Relaxed structures: MoSi2N4 on phosphorene

In the stack, the two sheets are strained by up to about 3% to share a cell.

The stack (Mo12N48P24Si24), relaxed in r2SCAN+rVV10:
108
Lattice="8.9226 0 0 0 9.9289 0 0 0 26.4829" pbc="T T F"
P 4.075 -0.001 6.992
P 8.537 0.001 6.994
P 2.618 1.655 6.99
P 7.079 1.654 6.995
P 4.075 3.31 6.994
P 8.536 3.309 6.988
P 2.617 4.964 6.993
P 7.078 4.965 6.994
P 4.075 6.619 6.99
P 8.536 6.618 6.995
P 2.618 8.274 6.994
P 7.08 8.274 6.988
P 0.386 0.001 9.093
P 1.849 1.657 9.088
P 6.304 1.655 9.096
P 0.382 3.308 9.084
P 4.847 3.31 9.094
P 1.846 4.961 9.091
P 6.306 4.965 9.093
P 0.387 6.619 9.096
P 4.845 6.622 9.087
P 1.845 8.274 9.094
P 6.312 8.273 9.084
P 4.847 9.925 9.091
N 1.796 1.014 12.542
N 4.773 1.018 12.54
N 7.747 1.016 12.542
N 0.312 3.498 12.545
N 3.282 3.498 12.541
N 6.258 3.497 12.538
N 1.797 5.982 12.54
N 4.774 5.978 12.542
N 7.745 5.981 12.541
N 0.311 8.462 12.538
N 3.286 8.463 12.542
N 6.256 8.463 12.544
Si 0.31 1.825 13.027
Si 3.284 1.826 13.022
Si 6.261 1.825 13.024
Si 1.798 4.309 13.026
Si 4.77 4.306 13.024
Si 7.745 4.308 13.022
Si 0.309 6.79 13.023
Si 3.286 6.79 13.022
Si 6.26 6.789 13.028
Si 1.798 9.27 13.025
Si 4.77 9.273 13.026
Si 7.746 9.272 13.022
N 0.31 1.815 14.764
N 3.284 1.814 14.761
N 6.258 1.815 14.762
N 1.798 4.298 14.763
N 4.772 4.296 14.762
N 7.745 4.296 14.761
N 0.31 6.779 14.762
N 3.284 6.779 14.761
N 6.258 6.779 14.764
N 1.797 9.261 14.763
N 4.771 9.263 14.763
N 7.746 9.261 14.761
Mo 0.31 0.152 16.004
Mo 3.284 0.153 16.004
Mo 6.259 0.153 16.004
Mo 1.797 2.635 16.004
Mo 4.771 2.635 16.004
Mo 7.745 2.635 16.004
Mo 0.31 5.117 16.004
Mo 3.285 5.117 16.004
Mo 6.259 5.117 16.004
Mo 1.797 7.599 16.004
Mo 4.771 7.6 16.004
Mo 7.746 7.6 16.004
N 0.31 1.815 17.245
N 3.284 1.815 17.245
N 6.258 1.815 17.245
N 1.798 4.297 17.245
N 4.772 4.297 17.245
N 7.746 4.297 17.245
N 0.31 6.779 17.245
N 3.284 6.779 17.245
N 6.258 6.779 17.245
N 1.798 9.261 17.245
N 4.772 9.261 17.245
N 7.746 9.261 17.245
Si 0.309 1.825 18.983
Si 3.284 1.825 18.983
Si 6.258 1.825 18.983
Si 1.796 4.308 18.983
Si 4.77 4.308 18.983
Si 7.744 4.308 18.983
Si 0.309 6.79 18.983
Si 3.284 6.79 18.983
Si 6.258 6.79 18.983
Si 1.796 9.272 18.983
Si 4.77 9.272 18.983
Si 7.744 9.272 18.983
N 1.797 1.016 19.469
N 4.771 1.016 19.469
N 7.745 1.016 19.469
N 0.309 3.498 19.469
N 3.283 3.498 19.469
N 6.257 3.498 19.469
N 1.797 5.981 19.469
N 4.771 5.981 19.469
N 7.745 5.981 19.469
N 0.309 8.462 19.469
N 3.283 8.462 19.469
N 6.257 8.462 19.469
